Relaxed structures from a DFT study of the gas-phase protolysis AlCl3 + HCOOH → Al(HCOO)Cl2 + HCl

They can include metastable forms and fragments. Learned potentials proposed many of the starting structures.

A free molecule (1 C, 2 H and 2 O atoms, singlet), relaxed in ωB97X-D3(BJ):
5
pbc="F F F"
O -0.297 0.527 -1.197
C -0.13 -0.258 -0.305
H -0.301 -1.35 -0.377
O 0.294 0.059 0.931
H 0.434 1.022 0.948

A free molecule (1 Al, 1 C, 2 Cl, 1 H and 2 O atoms, singlet), relaxed in ωB97X-D3(BJ):
7
pbc="F F F"
Al 0.267 0.038 0.903
Cl 0.497 1.887 1.821
Cl 0.612 -1.729 1.937
O 0.867 -0.002 -0.892
C -0.36 -0.052 -1.219
H -0.672 -0.094 -2.274
O -1.211 -0.049 -0.276

The reactants' complex (1 Al, 1 C, 3 Cl, 2 H and 2 O atoms, singlet), relaxed in ωB97X-D3(BJ):
9
pbc="F F F"
Al 1.018 -0.934 0.349
Cl 1.236 -1.278 2.401
Cl -0.631 -2.03 -0.517
Cl 2.716 -0.915 -0.871
O 0.361 0.826 0.247
C -0.68 1.359 -0.154
H -0.795 2.453 -0.083
O -1.696 0.755 -0.669
H -1.529 -0.235 -0.704
